Relaxed surfaces of Y2Ni2I (P-6m2)

Miller indices refer to the conventional cell with roughly a = 4.0 Å, c = 8.4 Å. A slab's termination, or an adsorbate's site, needn't be the most stable one. Unless it was free, the lattice is the bulk crystal's, which may come from another functional.

A (0001) slab (2 I, 4 Ni and 4 Y atoms, net moment 1.3 μB), relaxed in r2SCAN+rVV10 with the first 4 atoms held:
10
Lattice="3.9654 0 0 -1.9827 3.4341 0 0 0 29.5647" pbc="T T F"
Ni 1.983 1.145 11.822
Ni 0 2.289 11.822
Y 0 0 13.571
I 0 2.289 15.994
I 0 2.289 7.82
Y 0 0 9.958
Y 0 0 18.386
Ni 1.983 1.145 20.151
Ni 0 2.289 20.187
Y 0 0 21.824

A (11-22) slab (6 I, 12 Ni and 12 Y atoms, net moment 1.5 μB), relaxed in r2SCAN+rVV10:
30
Lattice="6.8682 0 0 0 9.2381 0 0 0 25.7552" pbc="T T F"
Y 6.852 6.045 7.895
I 5.75 3.044 8.168
Ni 2.31 7.531 8.412
Ni 4.616 7.586 8.408
Y 0.009 9.124 9.204
Y 3.461 5.192 9.48
I 2.289 2.14 10.092
Ni 1.173 6.767 10.232
Ni 5.674 6.765 10.248
Y 3.41 8.337 10.861
Y 0.007 4.28 11.229
I 5.725 1.249 11.968
Ni 2.28 5.859 12.013
Ni 4.541 5.857 12.003
Y 6.846 7.424 12.73
Y 3.412 3.393 13.025
Ni 5.715 4.957 13.743
I 2.291 0.33 13.787
Ni 1.107 4.96 13.752
Y 3.442 6.537 14.527
Y 6.844 2.48 14.894
Ni 4.607 4.049 15.523
Ni 2.24 4.052 15.508
I 5.723 8.677 15.663
Y 0.026 5.624 16.275
Y 3.443 1.692 16.551
Ni 1.182 3.231 17.347
Ni 5.745 3.286 17.343
I 2.316 7.773 17.588
Y 3.418 4.772 17.86

A (10-11) slab (4 I, 8 Ni and 8 Y atoms, net moment 1.5 μB), relaxed in r2SCAN+rVV10 with the first 8 atoms held:
20
Lattice="3.9654 0 0 1.9827 9.0229 0 0 0 27.6098" pbc="T T F"
Ni 3.965 6.844 11.884
Y 1.983 4.791 12.277
I 3.965 2.115 12.414
Y 1.983 8.026 13.608
Ni 3.965 5.973 14.001
Ni 1.983 5.537 15.06
Y 3.965 3.484 15.453
I 1.983 0.808 15.589
Ni 3.965 8.379 7.821
Ni 1.983 8.091 8.792
I 1.983 3.506 9.108
Y 3.965 6.071 9.175
Y 1.983 0.34 10.315
Ni 1.983 7.296 10.896
Y 3.965 6.681 16.779
Ni 1.983 4.619 17.174
Ni 3.965 4.042 18.438
Y 1.983 2.168 18.465
I 1.983 8.52 18.969
Y 1.982 5.33 19.675

A (10-13) slab (5 I, 10 Ni and 10 Y atoms, net moment 2.9 μB), relaxed in r2SCAN+rVV10 with the first 10 atoms held:
25
Lattice="3.9654 0 0 1.9827 13.2574 0 0 0 25.7465" pbc="T T F"
Ni 1.983 4.362 10.892
Y 1.983 1.482 10.974
Y 3.965 6.352 11.531
Ni 3.965 3.472 11.612
I 3.965 9.656 11.973
Ni 3.965 1.693 13.053
Y 1.983 12.071 13.135
Y 1.983 3.683 13.692
Ni 1.983 0.804 13.774
I 1.983 6.987 14.134
I 1.983 2.088 7.619
Y 3.965 4.167 8.845
Ni 3.965 7.195 8.935
Y 1.983 8.915 9.435
Ni 1.983 6.217 9.554
I 1.983 12.342 9.835
Ni 3.965 12.322 15.242
Y 3.965 9.386 15.27
Y 3.965 0.99 15.831
Ni 1.983 11.382 15.915
I 3.966 4.255 16.53
Y 1.983 6.828 17.323
Ni 1.983 9.589 17.348
Ni 3.965 8.508 17.79
Y 3.965 11.529 17.905

A (0001) slab (4 I, 8 Ni and 8 Y atoms, net moment 2 μB), relaxed in r2SCAN+rVV10:
20
Lattice="3.9654 0 0 0 6.8682 0 0 0 31.9876" pbc="T T F"
I 1.983 5.678 7.785
Y 1.983 3.509 10.133
Y 0 6.818 10.069
Ni 0 2.279 11.741
Ni 1.983 1.143 11.78
Ni 0 4.59 11.857
Ni 1.983 5.746 11.887
Y 0 0.021 13.586
Y 1.983 3.411 13.581
I 0 2.291 15.988
I 1.983 5.725 16
Y 1.983 3.455 18.401
Y 0 6.845 18.407
Ni 1.983 1.156 20.131
Ni 0 2.311 20.101
Ni 0 4.577 20.207
Ni 1.983 5.713 20.246
Y 0 0.075 21.855
Y 1.983 3.384 21.919
I 0 2.244 24.203
